Relaxed crystal structures

Ag3Ga2P3 (P-4m2), relaxed in r2SCAN+rVV10:
{"group": "P-4m2", "cell": {"a": 3.724, "c": 10.654}, "sites": [["Ag", "1a", 0, 0, 0], ["Ag", "2f", 0.5, 0.5, 0.133], ["Ga", "2g", 0, 0.5, 0.3663], ["P", "1c", 0.5, 0.5, 0.5], ["P", "2e", 0, 0, 0.2292]]}

Ag3Ga2P3 (Cmc21), relaxed in r2SCAN+rVV10:
{"group": "Cmc2_1", "cell": {"a": 11.963, "b": 7.504, "c": 6.557}, "sites": [["Ga", "8b", 0.1733, 0.1466, 0.28], ["P", "8b", 0.1914, 0.1477, 0.642], ["P", "4a", 0, 0.2704, 0.1862], ["Ag", "8b", 0.1138, 0.4753, 0.504], ["Ag", "4a", 0, 0.7738, 0.2973]]}

Ag3Ga2P3 (Pm), relaxed in r2SCAN+rVV10:
{"group": "Pm", "cell": {"a": 3.935, "b": 3.864, "c": 99.015, "beta": 90.47}, "sites": [["P", "1a", 0, 0, 0], ["Ga", "1b", 0.0029, 0.5, 0.0138], ["P", "1b", 0.5056, 0.5, 0.0273], ["Ga", "1a", 0.5084, 0, 0.0409], ["P", "1a", 0.0112, 0, 0.0544], ["Ga", "1b", 0.014, 0.5, 0.068], ["P", "1b", 0.5168, 0.5, 0.0815], ["Ga", "1a", 0.5196, 0, 0.0952], ["P", "1a", 0.0224, 0, 0.1086], ["Ga", "1b", 0.0252, 0.5, 0.1223], ["P", "1b", 0.528, 0.5, 0.1357], ["Ga", "1a", 0.5308, 0, 0.1494], ["P", "1a", 0.0335, 0, 0.1628], ["Ga", "1b", 0.0364, 0.5, 0.1765], ["P", "1b", 0.5391, 0.5, 0.1899], ["Ga", "1a", 0.5419, 0, 0.2036], ["P", "1a", 0.0447, 0, 0.217], ["Ga", "1b", 0.0475, 0.5, 0.2307], ["P", "1b", 0.5503, 0.5, 0.2441], ["Ga", "1a", 0.5531, 0, 0.2578], ["P", "1a", 0.0559, 0, 0.2712], ["Ga", "1b", 0.0587, 0.5, 0.2849], ["P", "1b", 0.5615, 0.5, 0.2983], ["Ga", "1a", 0.5643, 0, 0.312], ["P", "1a", 0.0671, 0, 0.3254], ["Ga", "1b", 0.07, 0.5, 0.3391], ["P", "1b", 0.5727, 0.5, 0.3525], ["Ga", "1a", 0.5756, 0, 0.3662], ["P", "1a", 0.0784, 0, 0.3796], ["Ga", "1b", 0.0812, 0.5, 0.3933], ["P", "1b", 0.584, 0.5, 0.4067], ["Ga", "1a", 0.5868, 0, 0.4204], ["P", "1a", 0.0896, 0, 0.4338], ["Ga", "1b", 0.0924, 0.5, 0.4475], ["P", "1b", 0.5952, 0.5, 0.4609], ["Ga", "1a", 0.5982, 0, 0.4746], ["P", "1a", 0.101, 0, 0.488], ["Ga", "1b", 0.1014, 0.5, 0.5017], ["P", "1b", 0.6045, 0.5, 0.5151], ["Ga", "1a", 0.6311, 0, 0.5287], ["P", "1a", 0.1298, 0, 0.5422], ["P", "1b", -0.0428, 0.5, 0.552], ["P", "1b", 1.214, 0.5, 0.5721], ["P", "1a", -0.1133, 0, 0.5764], ["P", "1a", 0.9592, 0, 0.5987], ["P", "1b", 0.6252, 0.5, 0.6018], ["P", "1b", 0.6478, 0.5, 0.6245], ["P", "1a", 0.3044, 0, 0.6266], ["P", "1a", 0.2499, 0, 0.649], ["P", "1b", 0.9151, 0.5, 0.6517], ["Ag", "1a", 0.4328, 0, 0.6752], ["Ag", "1b", -0.0673, 0.5, 0.6766], ["Ag", "1a", -0.0646, 0, 0.6978], ["Ag", "1b", 0.4358, 0.5, 0.6977], ["Ag", "1a", 0.4404, 0, 0.7197], ["Ag", "1b", -0.0598, 0.5, 0.7196], ["Ag", "1a", -0.0549, 0, 0.7415], ["Ag", "1b", 0.4449, 0.5, 0.7415], ["Ag", "1a", 0.4498, 0, 0.7634], ["Ag", "1b", -0.0504, 0.5, 0.7633], ["Ag", "1a", -0.0456, 0, 0.7852], ["Ag", "1b", 0.4543, 0.5, 0.7852], ["Ag", "1a", 0.4591, 0, 0.8071], ["Ag", "1b", -0.041, 0.5, 0.807], ["Ag", "1a", -0.0363, 0, 0.8288], ["Ag", "1b", 0.4637, 0.5, 0.8289], ["Ag", "1a", 0.4684, 0, 0.8507], ["Ag", "1b", -0.0317, 0.5, 0.8507], ["Ag", "1a", -0.027, 0, 0.8725], ["Ag", "1b", 0.473, 0.5, 0.8726], ["Ag", "1a", 0.4776, 0, 0.8944], ["Ag", "1b", -0.0224, 0.5, 0.8944], ["Ag", "1a", -0.0178, 0, 0.9163], ["Ag", "1b", 0.4823, 0.5, 0.9162], ["Ag", "1a", 0.4869, 0, 0.938], ["Ag", "1b", -0.0131, 0.5, 0.9381], ["Ag", "1a", -0.0085, 0, 0.9601], ["Ag", "1b", 0.4915, 0.5, 0.9599], ["Ag", "1a", 0.4967, 0, 0.9842], ["Ag", "1b", -0.0041, 0.5, 0.9807]]}

Ag3Ga2P3 (P3), relaxed in r2SCAN+rVV10:
{"group": "P3", "cell": {"a": 7.673, "c": 30.051}, "sites": [["P", "1b", "1/3", "2/3", 0], ["P", "3d", 0.8409, 0.6657, -0.0051], ["Ga", "1c", "2/3", "1/3", 0.0223], ["Ga", "3d", 0.1632, 0.3359, 0.0224], ["P", "1c", "2/3", "1/3", 0.1006], ["P", "3d", 0.1613, 0.3293, 0.1009], ["Ga", "1a", 0, 0, 0.1284], ["Ga", "3d", 0.5017, -0.0015, 0.1265], ["P", "1a", 0, 0, 0.206], ["P", "3d", 0.5007, -0.0001, 0.2052], ["Ga", "1b", "1/3", "2/3", 0.2317], ["Ga", "3d", 0.8329, 0.6668, 0.2315], ["P", "1b", "1/3", "2/3", 0.3105], ["P", "3d", 0.8343, 0.6678, 0.3098], ["Ga", "1c", "2/3", "1/3", 0.3344], ["Ga", "3d", 0.1657, 0.3326, 0.3366], ["P", "1c", "2/3", "1/3", 0.4118], ["P", "3d", 0.1637, 0.3322, 0.4156], ["Ga", "1a", 0, 0, 0.4426], ["Ga", "3d", 0.5054, 0.0047, 0.4396], ["P", "3d", 0.5007, 0.4828, 0.518], ["P", "3d", 0.8274, 0.1895, 0.5419], ["Ag", "1a", 0, 0, 0.5283], ["Ag", "1b", "1/3", "2/3", 0.5461], ["Ag", "1c", "2/3", "1/3", 0.6196], ["Ag", "3d", 0.8127, 0.7596, 0.6203], ["Ag", "3d", 0.5218, 0.9032, 0.6227], ["Ag", "1a", 0, 0, 0.6965], ["Ag", "3d", 0.1415, 0.4255, 0.6992], ["Ag", "3d", 0.8563, 0.5695, 0.6991], ["Ag", "1b", "1/3", "2/3", 0.7767], ["Ag", "3d", 0.4762, 0.0994, 0.7771], ["Ag", "3d", 0.1896, 0.2339, 0.7765], ["Ag", "3d", 0.7992, 0.7722, 0.8551], ["Ag", "3d", 0.5253, 0.9105, 0.852], ["P", "1c", "2/3", "1/3", 0.9021], ["P", "3d", 0.8839, 0.6386, 0.9223], ["Ag", "1b", "1/3", "2/3", 0.9222]]}

Ag3Ga2P3 (P1), relaxed in r2SCAN+rVV10:
{"group": "P1", "cell": {"a": 5.524, "b": 5.5, "c": 50.165, "alpha": 88.4, "beta": 88.35, "gamma": 90.28}, "sites": [["P", "1a", 0, 0, 0], ["Ag", "1a", 0.4098, 0.5702, 0.9906], ["Ag", "1a", -0.0909, 0.4702, 0.9815], ["Ag", "1a", 0.5325, 0.0664, 0.9828], ["P", "1a", 0.2043, 0.2684, 0.0233], ["P", "1a", 0.77, 0.729, 0.0224], ["P", "1a", 0.9769, 0.4911, 0.0509], ["Ag", "1a", 0.4808, 0.9884, 0.0461], ["P", "1a", 0.2129, 0.7218, 0.074], ["P", "1a", 0.7293, 0.2471, 0.0739], ["Ga", "1a", 0.9644, 0.9782, 0.1004], ["Ga", "1a", 0.4643, 0.4774, 0.1011], ["P", "1a", 0.2127, 0.2139, 0.1275], ["P", "1a", 0.7023, 0.7277, 0.1275], ["Ga", "1a", 0.9507, 0.4643, 0.1535], ["Ga", "1a", 0.4502, 0.9636, 0.1551], ["P", "1a", 0.1915, 0.7047, 0.1811], ["P", "1a", 0.6954, 0.2096, 0.1811], ["Ga", "1a", 0.9364, 0.9504, 0.2078], ["Ga", "1a", 0.4365, 0.4503, 0.2079], ["P", "1a", 0.18, 0.1927, 0.2347], ["P", "1a", 0.6789, 0.6942, 0.2347], ["Ga", "1a", 0.9225, 0.4367, 0.2613], ["Ga", "1a", 0.4224, 0.9366, 0.2615], ["P", "1a", 0.1652, 0.6796, 0.2882], ["P", "1a", 0.6656, 0.18, 0.2882], ["Ga", "1a", 0.9084, 0.923, 0.3149], ["Ga", "1a", 0.4084, 0.423, 0.3149], ["P", "1a", 0.1515, 0.1662, 0.3418], ["P", "1a", 0.6513, 0.6661, 0.3418], ["Ga", "1a", 0.8944, 0.4093, 0.3685], ["Ga", "1a", 0.3944, 0.9093, 0.3685], ["P", "1a", 0.1371, 0.6528, 0.3953], ["P", "1a", 0.6376, 0.1521, 0.3953], ["Ga", "1a", 0.8803, 0.8956, 0.4222], ["Ga", "1a", 0.3804, 0.3956, 0.4219], ["P", "1a", 0.1239, 0.1397, 0.4489], ["P", "1a", 0.6227, 0.6378, 0.4489], ["Ga", "1a", 0.8663, 0.3819, 0.4757], ["Ga", "1a", 0.3663, 0.8819, 0.4755], ["P", "1a", 0.1071, 0.6282, 0.5024], ["P", "1a", 0.6115, 0.1219, 0.5024], ["Ga", "1a", 0.852, 0.868, 0.5302], ["Ga", "1a", 0.3525, 0.3685, 0.5282], ["P", "1a", 0.1011, 0.1204, 0.556], ["P", "1a", 0.5894, 0.6023, 0.556], ["Ga", "1a", 0.838, 0.3544, 0.5833], ["Ga", "1a", 0.3385, 0.8546, 0.5821], ["P", "1a", 0.0699, 0.6177, 0.6094], ["P", "1a", 0.5923, 0.078, 0.6095], ["P", "1a", 0.8245, 0.8413, 0.634], ["Ag", "1a", 0.3235, 0.3404, 0.6345], ["P", "1a", 0.0309, 0.0874, 0.6599], ["P", "1a", 0.6023, 0.5839, 0.6597], ["P", "1a", 0.8077, 0.3283, 0.6844], ["Ag", "1a", 0.3112, 0.8296, 0.6827], ["Ag", "1a", 0.008, -0.0034, 0.7233], ["Ag", "1a", 0.5094, 0.1414, 0.7206], ["Ag", "1a", 0.089, 0.497, 0.7203], ["Ag", "1a", 0.5868, 0.6395, 0.7237], ["Ag", "1a", 0.2882, 0.3121, 0.7675], ["Ag", "1a", 0.7886, 0.3111, 0.7656], ["Ag", "1a", 0.2865, 0.8126, 0.7649], ["Ag", "1a", 0.785, 0.8104, 0.7691], ["Ag", "1a", 0.0262, 0.0509, 0.81], ["Ag", "1a", 0.5239, 0.0504, 0.8102], ["Ag", "1a", 0.0269, 0.5503, 0.8101], ["Ag", "1a", 0.5248, 0.5498, 0.8103], ["Ag", "1a", 0.2626, 0.2889, 0.8534], ["Ag", "1a", 0.7648, 0.2886, 0.8533], ["Ag", "1a", 0.2631, 0.7896, 0.8535], ["Ag", "1a", 0.7643, 0.7899, 0.8533], ["Ag", "1a", -0.0008, 0.0304, 0.8959], ["Ag", "1a", 0.4905, 0.0233, 0.8981], ["Ag", "1a", 0.008, 0.5378, 0.8981], ["Ag", "1a", 0.5076, 0.5249, 0.8948], ["Ag", "1a", 0.2703, 0.339, 0.9417], ["Ag", "1a", 0.7659, 0.2427, 0.9372], ["Ag", "1a", 0.1805, 0.839, 0.9461], ["Ag", "1a", 0.6795, 0.7389, 0.9411]]}

AgP3 (I-42d), no spin, relaxed in r2SCAN+rVV10:
{"group": "I-42d", "cell": {"a": 5.58, "c": 9.899}, "sites": [["Ag", "4a", 0, 0, 0], ["P", "4b", 0, 0, 0.5], ["P", "8d", 0.2899, 0.25, 0.125]]}

Ag15Ga10P13 (P3), no spin, relaxed in r2SCAN+rVV10:
{"group": "P3", "cell": {"a": 7.661, "c": 28.178}, "sites": [["P", "1b", "1/3", "2/3", 0], ["P", "3d", 0.8343, 0.6656, 0.003], ["Ga", "1c", "2/3", "1/3", 0.0326], ["Ga", "3d", 0.166, 0.3341, 0.0316], ["P", "1c", "2/3", "1/3", 0.1164], ["P", "3d", 0.1672, 0.3347, 0.1156], ["Ga", "1a", 0, 0, 0.1425], ["Ga", "3d", 0.4998, -0.0005, 0.1438], ["P", "1a", 0, 0, 0.2264], ["P", "3d", 0.4997, -0.0004, 0.2277], ["Ga", "1b", "1/3", "2/3", 0.2558], ["Ga", "3d", 0.8343, 0.6682, 0.2549], ["P", "1b", "1/3", "2/3", 0.3399], ["P", "3d", 0.8349, 0.6686, 0.3387], ["Ga", "1c", "2/3", "1/3", 0.3645], ["Ga", "3d", 0.1655, 0.3325, 0.3674], ["P", "1c", "2/3", "1/3", 0.4473], ["P", "3d", 0.164, 0.3324, 0.4518], ["Ga", "1a", 0, 0, 0.4802], ["Ga", "3d", 0.5052, 0.0051, 0.4773], ["P", "3d", 0.5012, 0.4838, 0.561], ["P", "3d", 0.8268, 0.1885, 0.5865], ["Ag", "1a", 0, 0, 0.5717], ["Ag", "1b", "1/3", "2/3", 0.5914], ["Ag", "1c", "2/3", "1/3", 0.6688], ["Ag", "3d", 0.8119, 0.7601, 0.6701], ["Ag", "3d", 0.5224, 0.9029, 0.6727], ["Ag", "1a", 0, 0, 0.7519], ["Ag", "3d", 0.1404, 0.4254, 0.7544], ["Ag", "3d", 0.8555, 0.5706, 0.7541], ["Ag", "1b", "1/3", "2/3", 0.8371], ["Ag", "3d", 0.4797, 0.0947, 0.8378], ["Ag", "3d", 0.1866, 0.2374, 0.8372], ["Ag", "1c", "2/3", "1/3", 0.922], ["Ag", "3d", 0.8138, 0.7569, 0.9189], ["Ag", "3d", 0.5227, 0.9008, 0.9212]]}

Ag3Ga2P3 (Pm), relaxed in r2SCAN+rVV10:
{"group": "Pm", "cell": {"a": 6.656, "b": 3.814, "c": 60.298, "beta": 89.98}, "sites": [["P", "1a", 0, 0, 0], ["P", "1b", 0.4954, 0.5, 0.0079], ["Ga", "1a", 0.3085, 0, 0.0187], ["Ga", "1b", 0.8454, 0.5, 0.0163], ["P", "1a", 0.3238, 0, 0.0575], ["P", "1b", 0.8293, 0.5, 0.0558], ["Ga", "1a", 0.6615, 0, 0.0691], ["Ga", "1b", 0.1563, 0.5, 0.0704], ["P", "1a", 0.6592, 0, 0.1084], ["P", "1b", 0.1573, 0.5, 0.1093], ["Ga", "1a", 0.9894, 0, 0.1222], ["Ga", "1b", 0.4919, 0.5, 0.1217], ["P", "1a", 0.9896, 0, 0.1611], ["P", "1b", 0.4909, 0.5, 0.1608], ["Ga", "1a", 0.3232, 0, 0.1739], ["Ga", "1b", 0.8223, 0.5, 0.1742], ["P", "1a", 0.3227, 0, 0.213], ["P", "1b", 0.8221, 0.5, 0.2132], ["Ga", "1a", 0.6546, 0, 0.2263], ["Ga", "1b", 0.1551, 0.5, 0.2261], ["P", "1a", 0.6543, 0, 0.2653], ["P", "1b", 0.1546, 0.5, 0.2652], ["Ga", "1a", 0.9872, 0, 0.2783], ["Ga", "1b", 0.4866, 0.5, 0.2784], ["P", "1a", 0.9869, 0, 0.3173], ["P", "1b", 0.4862, 0.5, 0.3174], ["Ga", "1a", 0.3189, 0, 0.3306], ["Ga", "1b", 0.8191, 0.5, 0.3304], ["P", "1a", 0.3186, 0, 0.3697], ["P", "1b", 0.8186, 0.5, 0.3694], ["Ga", "1a", 0.6524, 0, 0.3826], ["Ga", "1b", 1.1499, 0.5, 0.3827], ["P", "1a", 0.6528, 0, 0.4216], ["P", "1b", 1.1489, 0.5, 0.4218], ["Ga", "1a", 0.9841, 0, 0.4354], ["Ga", "1b", 0.4827, 0.5, 0.4341], ["P", "1a", 0.9852, 0, 0.4748], ["P", "1b", 0.4808, 0.5, 0.4729], ["Ga", "1a", 0.323, 0, 0.4873], ["Ga", "1b", 0.8086, 0.5, 0.4866], ["P", "1a", 0.3262, 0, 0.5262], ["P", "1b", 0.8012, 0.5, 0.5258], ["P", "1a", 0.6383, 0, 0.5358], ["Ag", "1b", 1.1441, 0.5, 0.5413], ["P", "1a", 0.6072, 0, 0.5718], ["P", "1b", 1.0807, 0.5, 0.5821], ["P", "1a", 0.9068, 0, 0.5861], ["Ag", "1b", 0.4374, 0.5, 0.5913], ["P", "1a", 0.8388, 0, 0.6221], ["P", "1b", 0.6381, 0.5, 0.6265], ["Ag", "1a", 0.0714, 0, 0.6539], ["Ag", "1b", 0.7443, 0.5, 0.6663], ["Ag", "1a", 0.446, 0, 0.676], ["Ag", "1b", 0.1529, 0.5, 0.6868], ["Ag", "1a", -0.1432, 0, 0.6981], ["Ag", "1b", 0.5571, 0.5, 0.7093], ["Ag", "1a", 0.256, 0, 0.7201], ["Ag", "1b", -0.0438, 0.5, 0.7315], ["Ag", "1a", 0.6573, 0, 0.7425], ["Ag", "1b", 0.357, 0.5, 0.7532], ["Ag", "1a", 0.057, 0, 0.7644], ["Ag", "1b", 0.7567, 0.5, 0.7756], ["Ag", "1a", 0.4562, 0, 0.7863], ["Ag", "1b", 0.1575, 0.5, 0.7974], ["Ag", "1a", 0.8584, 0, 0.8085], ["Ag", "1b", 0.558, 0.5, 0.8194], ["Ag", "1a", 0.2579, 0, 0.8305], ["Ag", "1b", -0.0412, 0.5, 0.8417], ["Ag", "1a", 0.6587, 0, 0.8525], ["Ag", "1b", 0.3558, 0.5, 0.8633], ["Ag", "1a", 0.0556, 0, 0.8751], ["Ag", "1b", 0.7629, 0.5, 0.8858], ["Ag", "1a", 0.4539, 0, 0.8954], ["Ag", "1b", 0.1451, 0.5, 0.9084], ["Ag", "1a", 0.877, 0, 0.9258], ["Ag", "1b", 0.5715, 0.5, 0.9261], ["Ag", "1a", 0.2726, 0, 0.9395], ["Ag", "1b", 1.0466, 0.5, 0.9644], ["P", "1b", 0.4486, 0.5, 0.972], ["P", "1a", 0.6208, 0, 0.9606]]}

Ag3Ga2P3 (P-4), relaxed in r2SCAN+rVV10:
{"group": "P-4", "cell": {"a": 5.545, "c": 49.776}, "sites": [["Ga", "1a", 0, 0, 0], ["Ga", "1c", 0.5, 0.5, 0], ["P", "4h", 0.25, 0.25, 0.0268], ["Ga", "2g", 0, 0.5, 0.0536], ["Ga", "2g", 0, 0.5, 0.9464], ["P", "4h", 0.2501, 0.7501, 0.0805], ["Ga", "2e", 0, 0, 0.1073], ["Ga", "2f", 0.5, 0.5, 0.1073], ["P", "4h", 0.2496, 0.2506, 0.1341], ["Ga", "2g", 0, 0.5, 0.1611], ["Ga", "2g", 0, 0.5, 0.8393], ["P", "4h", 0.252, 0.7522, 0.1878], ["Ga", "2e", 0, 0, 0.2146], ["Ga", "2f", 0.5, 0.5, 0.2145], ["P", "4h", 0.2458, 0.2555, 0.2415], ["P", "2g", 0, 0.5, 0.268], ["Ga", "2g", 0, 0.5, 0.733], ["P", "4h", 0.2617, 0.7383, 0.2931], ["P", "4h", 0.1903, -0.0234, 0.3278], ["Ag", "2f", 0.5, 0.5, 0.3271], ["Ag", "4h", 0.2602, 0.2419, 0.3706], ["Ag", "4h", 0.2415, 0.7329, 0.3699], ["Ag", "2e", 0, 0, 0.4133], ["Ag", "2f", 0.5, 0.5, 0.4131], ["Ag", "2g", 0, 0.5, 0.4137], ["Ag", "2g", 0, 0.5, 0.5858], ["Ag", "4h", 0.25, 0.2502, 0.457], ["Ag", "4h", 0.2497, 0.7496, 0.4566], ["Ag", "1b", 0, 0, 0.5], ["Ag", "1d", 0.5, 0.5, 0.5], ["Ag", "2g", 0, 0.5, 0.5]]}

Ag3Ga2P3 (P1), relaxed in r2SCAN+rVV10:
{"group": "P1", "cell": {"a": 7.655, "b": 7.665, "c": 30.047, "alpha": 91.26, "beta": 89.25, "gamma": 119.84}, "sites": [["P", "1a", 0.338, 0.667, 0.996], ["P", "1a", 0.84, 0.662, 0.984], ["P", "1a", 0.3314, 0.1577, 0.9978], ["P", "1a", 0.8433, 0.1518, 0.9934], ["Ga", "1a", 0.6851, 0.3463, 0.0149], ["Ga", "1a", 0.1691, 0.3338, 0.0236], ["Ga", "1a", 0.68, 0.8178, 0.0201], ["Ga", "1a", 0.1489, 0.8187, 0.0203], ["P", "1a", 0.6706, 0.3305, 0.0953], ["P", "1a", 0.1711, 0.338, 0.1011], ["P", "1a", 0.6715, 0.8321, 0.0985], ["P", "1a", 0.1698, 0.8339, 0.0987], ["Ga", "1a", 0.0033, 0.0027, 0.1249], ["Ga", "1a", 0.5045, 0.0025, 0.1237], ["Ga", "1a", -0.0012, 0.5039, 0.1251], ["Ga", "1a", 0.5082, 0.5017, 0.1245], ["P", "1a", 0.0025, 0.0093, 0.2031], ["P", "1a", 0.5026, 0.0091, 0.2025], ["P", "1a", 0.0006, 0.5089, 0.2035], ["P", "1a", 0.5041, 0.5084, 0.2031], ["Ga", "1a", 0.3357, 0.6778, 0.2289], ["Ga", "1a", 0.8361, 0.6798, 0.2297], ["Ga", "1a", 0.3351, 0.1773, 0.2291], ["Ga", "1a", 0.8349, 0.1771, 0.2291], ["P", "1a", 0.3346, 0.6843, 0.3079], ["P", "1a", 0.8359, 0.6864, 0.3079], ["P", "1a", 0.3333, 0.1842, 0.3075], ["P", "1a", 0.8343, 0.1829, 0.3075], ["Ga", "1a", 0.6676, 0.3534, 0.3321], ["Ga", "1a", 0.1664, 0.3529, 0.3342], ["Ga", "1a", 0.6676, 0.8532, 0.3345], ["Ga", "1a", 0.1685, 0.8547, 0.3344], ["P", "1a", 0.6668, 0.3598, 0.4096], ["P", "1a", 0.1634, 0.3585, 0.4133], ["P", "1a", 0.6671, 0.8581, 0.4135], ["P", "1a", 0.1688, 0.8628, 0.4134], ["Ga", "1a", -0.0007, 0.0284, 0.4402], ["Ga", "1a", 0.5049, 0.034, 0.4376], ["Ga", "1a", 0.9953, 0.5295, 0.4374], ["Ga", "1a", 0.4985, 0.5233, 0.4374], ["P", "1a", 0.501, 0.52, 0.5159], ["P", "1a", 0.516, 0.0546, 0.516], ["P", "1a", 0.9819, 0.5367, 0.5159], ["P", "1a", 0.8249, 0.2302, 0.5405], ["P", "1a", 0.8119, 0.6809, 0.539], ["P", "1a", 0.361, 0.2121, 0.54], ["Ag", "1a", -0.0004, 0.0407, 0.526], ["Ag", "1a", 0.3332, 0.7059, 0.5435], ["Ag", "1a", 0.6684, 0.3677, 0.6168], ["Ag", "1a", 0.8119, 0.7932, 0.6183], ["Ag", "1a", 0.24, 0.0883, 0.6182], ["Ag", "1a", 0.9483, 0.2233, 0.6181], ["Ag", "1a", 0.5227, 0.939, 0.6212], ["Ag", "1a", 0.0978, 0.6567, 0.6207], ["Ag", "1a", 0.3819, 0.5142, 0.6196], ["Ag", "1a", -0.0044, 0.0375, 0.6945], ["Ag", "1a", 0.1407, 0.4661, 0.6964], ["Ag", "1a", 0.5738, 0.7569, 0.6966], ["Ag", "1a", 0.2817, 0.9033, 0.6973], ["Ag", "1a", 0.857, 0.6085, 0.6971], ["Ag", "1a", 0.4328, 0.3285, 0.6959], ["Ag", "1a", 0.7156, 0.1848, 0.6974], ["Ag", "1a", 0.3296, 0.7184, 0.773], ["Ag", "1a", 0.4802, 0.1445, 0.7749], ["Ag", "1a", 0.9078, 0.4288, 0.7767], ["Ag", "1a", 0.6197, 0.5736, 0.7733], ["Ag", "1a", 0.1808, 0.2717, 0.7716], ["Ag", "1a", 0.758, 0.9956, 0.7763], ["Ag", "1a", 0.0387, 0.849, 0.7763], ["Ag", "1a", 0.6672, 0.3967, 0.8524], ["Ag", "1a", 0.8097, 0.8169, 0.8569], ["Ag", "1a", 0.2383, 0.0881, 0.8491], ["Ag", "1a", 0.9396, 0.2482, 0.8537], ["Ag", "1a", 0.5228, 0.9586, 0.855], ["Ag", "1a", 0.0949, 0.6693, 0.859], ["Ag", "1a", 0.3612, 0.5155, 0.8435], ["P", "1a", 0.3867, 0.7025, 0.9229], ["P", "1a", 0.509, 0.5004, 0.9174], ["P", "1a", 0.9368, 0.0997, 0.9262], ["P", "1a", 0.2539, 0.1834, 0.929]]}

Ag3Ga2P3 (P2), relaxed in r2SCAN+rVV10:
{"group": "P2", "cell": {"a": 5.542, "b": 44.848, "c": 5.527, "beta": 89.73}, "sites": [["P", "2e", 0.249, 0, 0.2491], ["Ga", "1b", 0, 0.0302, 0.5], ["Ga", "1c", 0.5, 0.0302, 0], ["P", "2e", 0.2503, 0.06, 0.7498], ["Ga", "1a", 0, 0.0898, 0], ["Ga", "1d", 0.5, 0.0899, 0.5], ["P", "2e", 0.2499, 0.1197, 0.2499], ["Ga", "1b", 0, 0.1495, 0.5], ["Ga", "1c", 0.5, 0.1495, 0], ["P", "2e", 0.25, 0.1793, 0.75], ["Ga", "1a", 0, 0.2091, 0], ["Ga", "1d", 0.5, 0.2091, 0.5], ["P", "2e", 0.25, 0.2389, 0.2501], ["Ga", "1b", 0, 0.2687, 0.5], ["Ga", "1c", 0.5, 0.2687, 0], ["P", "2e", 0.2498, 0.2985, 0.7504], ["Ga", "1a", 0, 0.3285, 0], ["Ga", "1d", 0.5, 0.3282, 0.5], ["P", "2e", 0.2505, 0.3581, 0.2511], ["Ga", "1b", 0, 0.3881, 0.5], ["Ga", "1c", 0.5, 0.3879, 0], ["P", "2e", 0.2482, 0.4178, 0.7534], ["Ga", "1a", 0, 0.4487, 0], ["Ga", "1d", 0.5, 0.4465, 0.5], ["P", "2e", 0.2548, 0.4774, 0.2601], ["Ga", "1b", 0, 0.5083, 0.5], ["Ga", "1c", 0.5, 0.5061, 0], ["P", "2e", 0.242, 0.5369, 0.7723], ["P", "1a", 0, 0.5641, 0], ["Ag", "1d", 0.5, 0.5653, 0.5], ["P", "2e", 0.2185, 0.5928, 0.2441], ["P", "1b", 0, 0.6195, 0.5], ["Ag", "1c", 0.5, 0.6219, 0], ["P", "2e", 0.2547, 0.6485, 0.7046], ["P", "1d", 0.5, 0.6771, 0.5], ["Ag", "1a", 0, 0.6735, 0], ["Ag", "2e", 0.3187, 0.7161, 0.2096], ["Ag", "2e", 0.1812, 0.7198, 0.7135], ["Ag", "1a", 0, 0.7659, 0], ["Ag", "1b", 0, 0.7703, 0.5], ["Ag", "1c", 0.5, 0.7686, 0], ["Ag", "1d", 0.5, 0.7666, 0.5], ["Ag", "2e", 0.2503, 0.8161, 0.2486], ["Ag", "2e", 0.2502, 0.8159, 0.7505], ["Ag", "1a", 0, 0.864, 0], ["Ag", "1b", 0, 0.864, 0.5], ["Ag", "1c", 0.5, 0.864, 0], ["Ag", "1d", 0.5, 0.8637, 0.5], ["Ag", "2e", 0.2501, 0.9123, 0.2502], ["Ag", "2e", 0.2506, 0.9118, 0.7495], ["Ag", "1a", 0, 0.9648, 0], ["Ag", "1d", 0.5, 0.9654, 0.5], ["Ag", "1b", 0, 0.9575, 0.5], ["Ag", "1c", 0.5, 0.9575, 0]]}

Ag3Ga2P3 (P63), relaxed in r2SCAN+rVV10:
{"group": "P6_3", "cell": {"a": 12.987, "c": 6.424}, "sites": [["P", "6c", 0.3003, 0.0048, 0.0569], ["Ag", "6c", 0.3274, -0.0109, 0.6801], ["P", "6c", 0.496, 0.1577, 0.5], ["Ga", "6c", 0.4961, 0.1629, 0.1377], ["P", "6c", 0.3329, 0.8301, 0.4917], ["Ga", "6c", 0.3288, 0.8276, 0.1228], ["Ag", "6c", 0.1441, 0.0783, 0.2227], ["Ag", "6c", 0.157, 0.8813, 0.3393]]}
